Relaxed structures: P-6c2 BaTiSi3O9(0001) on F-43m ZnSe(111)A

4 cells of BaTiSi3O9(0001) on 12 of ZnSe(111)A, with [2-1-10] along [1-21]; the film is strained by +4.3% and +4.3% in the plane and −3.2% along its normal. The learned potential PET-MAD placed the film on the substrate, for up to three pairs of terminations. DFT then relaxed up to 6 Å on each side of the interface, with the rest of the substrate held and the rest of the film rigid, and the same atoms of each slab alone.

The interface (Ba16O144Se84Si48Ti16Zn84), relaxed in r2SCAN+rVV10:
392
Lattice="0 13.8267 0 -11.9743 -6.9133 0 0 0 56" pbc="T T F"
Zn -9.993 1.14 7.033
Zn -2.01 1.14 7.033
Zn -6.002 8.053 7.033
Se -5.979 -1.155 7.699
Se -9.97 5.759 7.699
Se -1.987 5.759 7.699
Se -9.967 -1.099 7.831
Se -1.984 -1.099 7.831
Se -11.921 2.282 7.826
Se -8.045 2.266 7.798
Se -3.938 2.282 7.826
Se -0.062 2.266 7.798
Se -5.976 5.814 7.831
Se -7.93 9.195 7.826
Se -4.053 9.179 7.798
Zn -9.997 -3.471 8.564
Zn -6.005 3.442 8.564
Zn -2.014 10.355 8.564
Zn -5.985 -3.299 8.748
Zn -7.835 -0.079 8.749
Zn -9.976 3.614 8.748
Zn -1.993 3.614 8.748
Zn -11.826 6.835 8.749
Zn -3.844 6.835 8.749
Zn -4.122 -0.08 8.752
Zn -8.114 6.833 8.752
Zn -0.131 6.833 8.752
Se -9.981 -3.459 11.043
Se -5.989 3.455 11.043
Se -1.998 10.368 11.043
Se -5.988 -3.452 11.173
Se -7.979 -0.003 11.175
Se -3.996 -0.002 11.178
Se -9.979 3.461 11.173
Se -1.996 3.461 11.173
Se -11.97 6.911 11.175
Se -7.987 6.912 11.178
Se -3.987 6.91 11.175
Se -0.004 6.912 11.178
Zn -9.979 -5.761 11.947
Zn -7.983 -2.304 11.947
Zn -3.991 -2.304 11.947
Zn -9.979 1.152 11.947
Zn -5.987 1.152 11.947
Zn -1.996 1.152 11.947
Zn -7.983 4.609 11.947
Zn -3.991 4.609 11.947
Zn 0 4.609 11.947
Zn -5.987 8.066 11.947
Zn -1.996 8.066 11.947
Zn 0 11.522 11.947
Se -9.979 -5.761 14.391
Se -7.983 -2.304 14.391
Se -3.991 -2.304 14.391
Se -9.979 1.152 14.391
Se -5.987 1.152 14.391
Se -1.996 1.152 14.391
Se -7.983 4.609 14.391
Se -3.991 4.609 14.391
Se 0 4.609 14.391
Se -5.987 8.066 14.391
Se -1.996 8.066 14.391
Se 0 11.522 14.391
Zn -7.983 -4.609 15.206
Zn -9.979 -1.152 15.206
Zn -5.987 -1.152 15.206
Zn -1.996 -1.152 15.206
Zn -7.983 2.304 15.206
Zn -3.991 2.304 15.206
Zn 0 2.304 15.206
Zn -9.979 5.761 15.206
Zn -5.987 5.761 15.206
Zn -1.996 5.761 15.206
Zn -3.991 9.218 15.206
Zn 0 9.218 15.206
Se -7.983 -4.609 17.65
Se -9.979 -1.152 17.65
Se -5.987 -1.152 17.65
Se -1.996 -1.152 17.65
Se -7.983 2.304 17.65
Se -3.991 2.304 17.65
Se 0 2.304 17.65
Se -9.979 5.761 17.65
Se -5.987 5.761 17.65
Se -1.996 5.761 17.65
Se -3.991 9.218 17.65
Se 0 9.218 17.65
Zn -9.979 -3.457 18.465
Zn -5.987 -3.457 18.465
Zn -7.983 0 18.465
Zn -3.991 0 18.465
Zn 0 0 18.465
Zn -9.979 3.457 18.465
Zn -5.987 3.457 18.465
Zn -1.996 3.457 18.465
Zn -7.983 6.913 18.465
Zn -3.991 6.913 18.465
Zn 0 6.913 18.465
Zn -1.996 10.37 18.465
Se -9.979 -3.457 20.909
Se -5.987 -3.457 20.909
Se -7.983 0 20.909
Se -3.991 0 20.909
Se 0 0 20.909
Se -9.979 3.457 20.909
Se -5.987 3.457 20.909
Se -1.996 3.457 20.909
Se -7.983 6.913 20.909
Se -3.991 6.913 20.909
Se 0 6.913 20.909
Se -1.996 10.37 20.909
Zn -9.979 -5.761 21.724
Zn -7.983 -2.304 21.724
Zn -3.991 -2.304 21.724
Zn -9.979 1.152 21.724
Zn -5.987 1.152 21.724
Zn -1.996 1.152 21.724
Zn -7.983 4.609 21.724
Zn -3.991 4.609 21.724
Zn 0 4.609 21.724
Zn -5.987 8.066 21.724
Zn -1.996 8.066 21.724
Zn 0 11.522 21.724
Se -7.896 -2.421 24.128
Se -5.92 1.068 24.14
Se -1.953 1.243 24.133
Se -9.924 -5.707 24.157
Se -11.935 -2.325 24.199
Se -4.014 -2.316 24.171
Se -9.953 1.148 24.199
Se -7.916 4.643 24.193
Se -4.036 4.606 24.175
Se -5.906 8.074 24.207
Se -2.014 8.122 24.182
Se -0.012 11.474 24.201
Zn -9.851 -1.214 24.538
Zn -2.034 -1.075 24.471
Zn -7.882 2.293 24.509
Zn -9.979 5.797 24.479
Zn -2.011 5.776 24.482
Zn -11.965 2.217 25.089
Zn -3.97 2.299 25.051
Zn -11.864 -4.629 25.21
Zn -5.986 -1.206 25.183
Zn -7.875 9.12 25.218
Zn -5.915 5.851 25.276
Zn -3.994 9.268 25.254
Se -6.522 -1.214 27.436
Se -0.526 2.089 27.383
Se -4.369 2.345 27.351
Se -0.163 9.357 27.402
Se -8.286 -4.495 27.507
Se -6.16 5.812 27.579
Se -3.884 9.458 27.608
Zn -6.103 10.264 28.033
Zn -8.069 7.089 28.386
Zn -0.408 7.238 28.531
Zn -11.86 -3.026 28.634
Zn -4.951 0.18 28.608
Zn -6.15 3.596 28.567
Zn -2.33 11.015 28.597
Se -10.472 -1.109 28.665
Zn -3.013 3.829 28.837
Se -2.624 6.356 28.817
Zn -10.814 3.881 28.864
Se -2.601 -0.446 28.975
Se -10.492 6.277 29.027
Se -8.455 2.789 29.153
O -0.798 10.742 29.845
O -1.36 3.659 29.933
O -6.217 0.573 29.972
O -4.644 3.386 29.962
O -7.278 7.407 30.062
O -5.925 9.905 30.256
O -8.826 -2.702 30.652
Si -9.729 -1.302 30.896
O -3.175 10.314 30.887
Si -2.459 7.181 30.991
O -1.355 8.405 30.973
Si -7.284 -3.206 31.102
Si -6.972 -0.164 31.139
O -8.613 -0.134 31.062
O -3.965 7.87 31.145
Si -1.52 10.058 31.109
Si -2.413 0.267 31.168
Si -8.328 3.713 31.217
Si -4.552 9.423 31.179
O -3.86 1.03 31.331
Si -4.341 2.603 31.341
O -7.323 4.993 31.312
Si -10.3 5.861 31.264
O -6.553 -1.772 31.373
O -1.277 1.434 31.352
Si -1.496 3.069 31.422
Si -7.507 6.65 31.408
O -9.879 4.283 31.484
O -9.107 6.802 31.892
O -10.898 -1.09 31.974
O -3.01 3.363 31.962
O -2.06 6.14 32.15
O -7.706 -4.251 32.24
O -11.57 6.222 32.157
O -2.276 -0.868 32.298
O -8.17 2.621 32.374
O -5.49 2.932 32.384
O -0.435 3.645 32.473
O -0.827 10.529 32.483
O -6.507 0.375 32.581
O -6.51 7.14 32.576
O -5.057 9.777 32.648
Ba -10.573 -5.118 33.337
Ba -10.61 2.036 33.387
Ba -4.66 5.37 33.397
Ti -0.58 5.363 33.413
Ti -0.761 12.301 33.447
Ba -4.707 -1.438 33.519
Ti -6.681 1.978 33.522
Ti -6.559 8.829 33.572
O -6.632 -3.293 34.546
O -11.165 -2.232 34.498
O -0.696 0.165 34.485
O -5.201 1.199 34.544
O -6.643 3.674 34.522
O -1.984 4.613 34.503
O -11.197 4.663 34.497
O -0.66 7.077 34.471
O -8.09 8.108 34.542
O -2.128 11.562 34.549
O -8.139 1.196 34.555
O -5.173 7.979 34.564
O -8.987 -2.952 35.836
Si -7.354 -2.694 35.841
Si -10.315 -1.951 35.841
O -7.151 -1.043 35.841
O -9.722 -0.407 35.842
Si -8.191 0.242 35.84
O -2.999 0.505 35.836
Si -1.367 0.763 35.841
Si -4.328 1.506 35.841
O -1.164 2.414 35.841
O -3.735 3.049 35.842
Si -2.204 3.699 35.84
O -8.987 3.962 35.836
Si -7.354 4.22 35.841
Si -10.315 4.963 35.841
O -7.151 5.87 35.841
O -9.722 6.506 35.842
Si -8.191 7.156 35.84
O -2.999 7.418 35.836
Si -1.367 7.676 35.841
Si -4.328 8.419 35.841
O -1.164 9.327 35.841
O -3.735 9.963 35.842
Si -2.204 10.612 35.84
O -6.607 -3.264 37.152
O -11.178 -2.318 37.154
O -0.62 0.193 37.152
O -5.191 1.139 37.154
O -8.074 1.175 37.152
O -6.607 3.649 37.152
O -11.178 4.596 37.154
O -2.087 4.631 37.152
O -0.62 7.106 37.152
O -8.074 8.088 37.152
O -5.191 8.052 37.154
O -2.087 11.545 37.152
Ba -10.612 -4.923 38.214
Ba -4.625 -1.466 38.214
Ba -10.612 1.99 38.214
Ti -6.625 1.988 38.208
Ba -4.625 5.447 38.214
Ti -0.638 5.445 38.208
Ti -6.625 8.901 38.208
Ti -0.638 12.358 38.208
O -8.072 -4.116 39.269
O -2.084 -0.659 39.269
O -11.185 -0.621 39.268
O -6.603 0.331 39.268
O -8.072 2.798 39.269
O -5.198 2.836 39.268
O -0.616 3.788 39.268
O -11.185 6.293 39.268
O -2.084 6.254 39.269
O -6.603 7.244 39.268
O -5.198 9.749 39.268
O -0.616 10.701 39.268
Si -8.185 -3.179 40.578
O -9.721 -2.532 40.578
O -7.147 -1.89 40.579
Si -10.318 -0.988 40.578
Si -7.355 -0.237 40.578
O -8.99 0.02 40.578
Si -2.198 0.278 40.578
O -3.734 0.924 40.578
O -1.16 1.566 40.579
Si -4.331 2.469 40.578
Si -1.368 3.22 40.578
O -3.003 3.476 40.578
Si -8.185 3.734 40.578
O -9.721 4.381 40.578
O -7.147 5.023 40.579
Si -10.318 5.925 40.578
Si -7.355 6.677 40.578
O -8.99 6.933 40.578
Si -2.198 7.191 40.578
O -3.734 7.838 40.578
O -1.16 8.48 40.579
Si -4.331 9.382 40.578
Si -1.368 10.133 40.578
O -3.003 10.39 40.578
O -8.073 -4.115 41.888
O -2.085 -0.659 41.888
O -11.185 -0.619 41.889
O -6.602 0.33 41.888
O -8.073 2.798 41.888
O -5.198 2.838 41.889
O -0.614 3.787 41.888
O -11.185 6.295 41.889
O -2.085 6.255 41.888
O -6.602 7.244 41.888
O -5.198 9.751 41.889
O -0.614 10.7 41.888
Ba -10.613 -4.921 42.944
Ba -4.626 -1.464 42.944
Ba -10.613 1.993 42.944
Ti -6.624 1.99 42.948
Ba -4.626 5.449 42.944
Ti -0.637 5.446 42.948
Ti -6.624 8.903 42.948
Ti -0.637 12.36 42.948
O -0.531 0.186 43.976
O -8.14 1.199 44.021
O -2.128 4.73 43.954
O -0.531 7.099 43.976
O -8.14 8.113 44.021
O -2.128 11.643 43.954
O -6.605 -3.335 44.076
O -11.27 -2.309 44.114
O -5.279 1.127 44.07
O -6.605 3.578 44.076
O -11.27 4.604 44.114
O -5.279 8.041 44.07
O -1.148 2.449 45.033
O -1.148 9.362 45.033
O -2.982 0.508 45.124
O -2.982 7.421 45.124
O -7.191 -1.051 45.166
Si -1.365 0.827 45.178
Si -4.261 1.541 45.242
O -3.704 3.075 45.159
Si -2.161 3.735 45.224
O -7.191 5.863 45.166
Si -1.365 7.74 45.178
Si -4.261 8.455 45.242
O -3.704 9.988 45.159
Si -2.161 10.648 45.224
O -9.027 -2.961 45.289
Si -7.405 -2.675 45.309
Si -8.242 0.199 45.272
O -9.027 3.952 45.289
Si -7.405 4.238 45.309
Si -8.242 7.112 45.272
Si -10.376 -1.981 45.424
O -9.772 -0.421 45.365
Si -10.376 4.932 45.424
O -9.772 6.492 45.365
O -0.752 0.416 46.601
O -1.98 4.519 46.588
O -0.752 7.329 46.601
O -1.98 11.432 46.588
O -6.756 -3.144 46.718
O -8.043 1.015 46.67
O -4.913 1.243 46.704
O -6.756 3.77 46.718
O -8.043 7.928 46.67
O -4.913 8.156 46.704
O -11.118 -2.34 46.803
O -11.118 4.573 46.803
Ti -6.549 1.998 47.342
Ti -6.549 8.911 47.342
Ba -10.588 -5.107 47.496
Ba -10.588 1.806 47.496
Ba -3.883 -1.288 47.754
Ba -3.883 5.625 47.754
Ti -0.441 5.844 47.795
Ti -0.441 12.757 47.795
O -11.177 -0.192 48.645
O -11.177 6.721 48.645
O -1.822 5.792 48.889
O -1.822 12.706 48.889
O -6.531 1.975 48.978
O -6.531 8.888 48.978

The interface (Ba16O144Se84Si48Ti16Zn84), relaxed in r2SCAN+rVV10:
392
Lattice="0 13.8267 0 -11.9743 -6.9133 0 0 0 56" pbc="T T F"
Se -10.008 -1.127 7.008
Se -5.942 -1.127 7.013
Se -2.025 -1.127 7.008
Se -11.968 2.266 7.007
Se -3.986 2.266 7.007
Se -9.933 5.787 7.013
Se -6.017 5.786 7.008
Se -1.95 5.787 7.013
Se -7.977 9.179 7.007
Zn -9.551 -3.21 8.035
Zn -6.403 -3.21 8.036
Zn -7.977 -0.482 8.035
Zn -11.966 0.006 7.986
Zn -3.983 0.006 7.986
Zn -10.395 3.703 8.036
Zn -5.56 3.704 8.035
Zn -2.412 3.703 8.036
Zn -11.968 6.431 8.035
Zn -3.985 6.431 8.035
Zn -7.975 6.919 7.986
Zn -1.568 10.617 8.035
Se -11.97 -6.895 10.409
Se -9.992 -3.465 10.408
Se -11.971 0.002 10.436
Se -7.979 0.018 10.409
Se -3.989 0.002 10.436
Se -6 3.449 10.408
Se -9.963 3.45 10.412
Se -1.98 3.451 10.412
Se -7.98 6.915 10.436
Se -3.987 6.932 10.409
Se -5.971 10.364 10.412
Se -2.009 10.362 10.408
Zn -11.973 -2.282 11.232
Zn -7.983 -2.302 11.241
Zn -3.99 -2.282 11.232
Zn -9.993 1.144 11.232
Zn -5.966 1.144 11.233
Zn -2.011 1.144 11.232
Zn -7.981 4.631 11.232
Zn -3.991 4.611 11.241
Zn -9.957 8.057 11.233
Zn -6.002 8.057 11.232
Zn -1.974 8.057 11.233
Zn 0 11.525 11.241
Se -9.979 -5.761 13.678
Se -7.983 -2.304 13.678
Se -3.991 -2.304 13.678
Se -9.979 1.152 13.678
Se -5.987 1.152 13.678
Se -1.996 1.152 13.678
Se -7.983 4.609 13.678
Se -3.991 4.609 13.678
Se 0 4.609 13.678
Se -5.987 8.066 13.678
Se -1.996 8.066 13.678
Se 0 11.522 13.678
Zn -7.983 -4.609 14.493
Zn -9.979 -1.152 14.493
Zn -5.987 -1.152 14.493
Zn -1.996 -1.152 14.493
Zn -7.983 2.304 14.493
Zn -3.991 2.304 14.493
Zn 0 2.304 14.493
Zn -9.979 5.761 14.493
Zn -5.987 5.761 14.493
Zn -1.996 5.761 14.493
Zn -3.991 9.218 14.493
Zn 0 9.218 14.493
Se -7.983 -4.609 16.937
Se -9.979 -1.152 16.937
Se -5.987 -1.152 16.937
Se -1.996 -1.152 16.937
Se -7.983 2.304 16.937
Se -3.991 2.304 16.937
Se 0 2.304 16.937
Se -9.979 5.761 16.937
Se -5.987 5.761 16.937
Se -1.996 5.761 16.937
Se -3.991 9.218 16.937
Se 0 9.218 16.937
Zn -9.979 -3.457 17.752
Zn -5.987 -3.457 17.752
Zn -7.983 0 17.752
Zn -3.991 0 17.752
Zn 0 0 17.752
Zn -9.979 3.457 17.752
Zn -5.987 3.457 17.752
Zn -1.996 3.457 17.752
Zn -7.983 6.913 17.752
Zn -3.991 6.913 17.752
Zn 0 6.913 17.752
Zn -1.996 10.37 17.752
Se -9.979 -3.457 20.196
Se -5.987 -3.457 20.196
Se -7.983 0 20.196
Se -3.991 0 20.196
Se 0 0 20.196
Se -9.979 3.457 20.196
Se -5.987 3.457 20.196
Se -1.996 3.457 20.196
Se -7.983 6.913 20.196
Se -3.991 6.913 20.196
Se 0 6.913 20.196
Se -1.996 10.37 20.196
Zn -9.979 -5.761 21.011
Zn -7.983 -2.304 21.011
Zn -3.991 -2.304 21.011
Zn -9.979 1.152 21.011
Zn -5.987 1.152 21.011
Zn -1.996 1.152 21.011
Zn -7.983 4.609 21.011
Zn -3.991 4.609 21.011
Zn 0 4.609 21.011
Zn -5.987 8.066 21.011
Zn -1.996 8.066 21.011
Zn 0 11.522 21.011
Se -9.979 -5.761 23.455
Se -7.983 -2.304 23.455
Se -3.991 -2.304 23.455
Se -9.979 1.152 23.455
Se -5.987 1.152 23.455
Se -1.996 1.152 23.455
Se -7.983 4.609 23.455
Se -3.991 4.609 23.455
Se 0 4.609 23.455
Se -5.987 8.066 23.455
Se -1.996 8.066 23.455
Se 0 11.522 23.455
Zn -5.982 -1.134 24.23
Zn -2.016 -1.139 24.244
Zn -11.97 2.312 24.226
Zn -0.01 2.308 24.173
Zn -5.986 5.769 24.196
Zn -7.983 9.201 24.248
Zn -9.959 -1.143 24.301
Zn -7.997 2.288 24.339
Zn -2.026 5.747 24.347
Zn -3.982 9.203 24.288
Zn -3.979 2.302 24.376
Zn -9.953 5.747 24.355
Se -11.939 -4.628 26.57
Se -6.008 5.712 26.566
Se -0.028 9.231 26.648
Se -5.924 -1.156 26.663
Se -2.118 -1.077 26.662
Se -7.987 9.136 26.676
Se -9.888 -1.094 26.794
Se -8.043 2.245 26.779
Se -3.926 9.143 26.77
Se -3.947 2.336 26.862
Se -9.906 5.693 26.902
Se -2.09 5.699 26.877
Zn -0.042 6.883 26.938
Zn -5.974 10.325 26.918
Zn -0.007 13.762 26.959
Zn -9.991 -3.444 27.438
Zn -6.034 3.486 27.584
Zn -1.951 10.443 27.559
Zn -1.825 3.357 27.703
Zn -4.218 6.837 27.711
Zn -7.789 6.88 27.715
Zn -4.076 0.05 27.801
Zn -7.73 0.051 27.782
Zn -10.026 3.326 27.786
O -1.352 3.135 29.546
O -10.771 3.257 29.539
O -4.748 6.949 29.524
O -7.417 -0.365 29.597
O -4.676 0.182 29.601
O -7.543 6.79 29.582
Se -9.903 -3.93 29.694
Se -6.618 3.757 29.793
Se -1.899 11.104 29.768
Ti -6.092 6.23 30.57
Ti -5.926 -0.453 30.738
Ba -3.899 2.626 30.829
Ba -9.557 -0.819 30.942
Ti -0.171 2.874 30.874
Ti -11.861 2.983 30.882
Ba -3.901 9.002 30.93
Ba -9.645 6.369 30.96
O -4.491 5.349 31.724
O -1.261 8.595 31.671
O -7.317 -1.652 31.833
O -4.583 -1.518 31.756
O -6.026 1.033 31.839
O -1.442 1.741 31.773
O -10.506 1.864 31.82
O -0.155 4.495 31.761
O -6.089 7.83 31.77
O -10.778 -5.05 32.038
O -11.811 4.472 31.966
O -7.446 5.457 31.985
O -9.09 -3.137 33.147
Si -3.723 -1.245 33.084
Si -3.724 5.693 33.075
O -3.053 7.242 33.062
Si -1.49 7.861 33.098
O -8.431 8.124 33.092
Si -6.784 8.346 33.128
O -2.354 11.606 33.138
Si -9.741 -4.667 33.203
Si -7.517 -2.528 33.163
O -3.11 0.305 33.161
Si -1.576 0.935 33.171
O -8.358 1.212 33.18
Si -6.74 1.533 33.209
Si -9.68 2.231 33.155
O -9.09 3.768 33.184
Si -7.567 4.452 33.222
O -2.387 4.691 33.221
Si -0.771 4.958 33.2
O -6.535 9.983 33.229
Si -0.737 11.886 33.24
O -6.531 3.163 33.281
O -0.491 6.573 33.307
O -0.524 13.512 33.283
O -11.911 -2.618 34.397
O -4.585 -1.609 34.411
O -1.458 1.939 34.421
O -4.602 5.364 34.396
O -6.017 7.76 34.417
O -1.432 8.874 34.351
O -7.444 -1.572 34.467
O -5.96 0.896 34.459
O -10.563 1.862 34.456
O -11.971 4.372 34.528
O -10.484 -5.049 34.584
O -7.499 5.327 34.574
Ba -9.979 -0.76 35.529
Ti -5.992 -0.763 35.523
Ba -3.992 2.697 35.529
Ti -0.004 2.694 35.523
Ba -9.979 6.153 35.529
Ti -5.992 6.151 35.523
Ba -3.992 9.61 35.529
Ti -0.004 9.607 35.523
O -11.957 -5.876 36.583
O -10.552 -3.371 36.582
O -5.97 -2.419 36.583
O -7.438 0.047 36.583
O -4.565 0.085 36.582
O -11.957 1.037 36.583
O -10.552 3.542 36.582
O -1.451 3.504 36.583
O -5.97 4.494 36.583
O -7.438 6.96 36.583
O -4.565 6.999 36.582
O -1.451 10.417 36.583
Si -9.685 -3.739 37.893
Si -6.722 -2.987 37.893
O -8.357 -2.731 37.892
Si -3.698 -0.282 37.893
Si -0.735 0.469 37.893
O -2.37 0.726 37.892
Si -7.552 0.984 37.892
O -9.088 1.63 37.892
O -6.514 2.273 37.894
Si -9.685 3.175 37.893
Si -6.722 3.926 37.893
O -8.357 4.183 37.892
Si -1.565 4.441 37.892
O -3.1 5.087 37.892
O -0.526 5.729 37.894
Si -3.698 6.631 37.893
Si -0.735 7.383 37.893
O -2.37 7.639 37.892
Si -7.552 7.897 37.892
O -9.088 8.544 37.892
O -6.514 9.186 37.894
Si -1.565 11.354 37.892
O -3.1 12.001 37.892
O -0.526 12.643 37.894
O -11.955 -5.877 39.202
O -10.552 -3.369 39.203
O -5.968 -2.42 39.202
O -7.439 0.048 39.202
O -4.565 0.088 39.203
O -11.955 1.037 39.202
O -10.552 3.544 39.203
O -1.452 3.504 39.202
O -5.968 4.493 39.202
O -7.439 6.961 39.202
O -4.565 7.001 39.203
O -1.452 10.418 39.202
Ba -9.98 -0.758 40.259
Ti -5.991 -0.761 40.262
Ba -3.992 2.699 40.259
Ti -0.004 2.696 40.262
Ba -9.98 6.156 40.259
Ti -5.991 6.152 40.262
Ba -3.992 9.612 40.259
Ti -0.004 9.609 40.262
O -10.55 -5.061 41.319
O -11.962 -2.556 41.317
O -7.441 -1.579 41.316
O -4.562 -1.605 41.319
O -5.975 0.901 41.317
O -10.55 1.852 41.319
O -1.454 1.878 41.316
O -11.962 4.357 41.317
O -7.441 5.334 41.316
O -4.562 5.309 41.319
O -5.975 7.814 41.317
O -1.454 8.791 41.316
Si -9.682 -4.701 42.631
O -9.088 -3.158 42.631
Si -7.558 -2.508 42.629
Si -3.695 -1.244 42.631
O -3.101 0.299 42.631
Si -1.57 0.949 42.629
O -8.353 1.211 42.625
Si -6.721 1.469 42.63
Si -9.682 2.212 42.631
O -6.518 3.12 42.63
O -9.088 3.756 42.631
Si -7.558 4.405 42.629
O -2.366 4.668 42.625
Si -0.734 4.926 42.63
Si -3.695 5.669 42.631
O -0.53 6.577 42.63
O -3.101 7.212 42.631
Si -1.57 7.862 42.629
O -8.353 8.124 42.625
Si -6.721 8.383 42.63
O -6.518 10.033 42.63
O -2.366 11.581 42.625
Si -0.734 11.839 42.63
O -0.53 13.49 42.63
O -10.542 -5.11 43.907
O -7.417 -1.537 43.911
O -10.542 1.803 43.907
O -0.002 4.349 43.911
O -7.417 5.376 43.911
O -0.002 11.262 43.911
O -4.573 -1.568 43.985
O -6.014 0.906 44
O -1.446 1.826 43.978
O -4.573 5.345 43.985
O -6.014 7.819 44
O -1.446 8.74 43.978
Ti -11.873 -4.207 44.944
Ti -11.873 2.706 44.944
Ti -6.031 -0.824 44.99
Ba -10.037 -0.71 44.959
Ti -6.031 6.089 44.99
Ba -10.037 6.203 44.959
Ba -3.683 2.427 45.226
Ba -3.683 9.34 45.226
O -10.454 -3.19 45.819
O -10.454 3.724 45.819
O -1.329 3.466 46.12
O -1.329 10.38 46.12
O -11.675 -5.567 46.175
O -7.735 0.422 46.192
O -11.675 1.346 46.175
O -7.735 7.335 46.192
O -6.461 -2.016 46.261
O -4.395 -0.238 46.332
O -6.461 4.898 46.261
O -4.395 6.676 46.332
O -0.269 5.925 46.62
O -0.269 12.839 46.62
Si -3.075 -0.516 47.111
O -2.136 0.768 47.083
Si -7.986 1.647 47.106
Si -3.075 6.398 47.111
O -2.136 7.681 47.083
Si -7.986 8.56 47.106
Si -0.831 4.524 47.215
Si -0.831 11.437 47.215
Si -10.104 -3.331 47.389
Si -0.425 0.526 47.372
Si -10.104 3.582 47.389
Si -0.425 7.44 47.372
O -6.898 2.734 47.469
O -6.898 9.648 47.469
O -9.446 -4.855 47.626
O -8.832 -2.335 47.633
O -9.446 2.058 47.626
O -8.832 4.578 47.633
Si -7.144 -2.471 47.718
Si -7.144 4.442 47.718
O -2.415 5.073 47.723
O -2.415 11.986 47.723
O -11.556 -3.001 48.114
O -11.556 3.912 48.114
O -6.448 -1.847 48.93
O -0.07 0.623 48.852
O -6.448 5.066 48.93
O -0.07 7.536 48.852
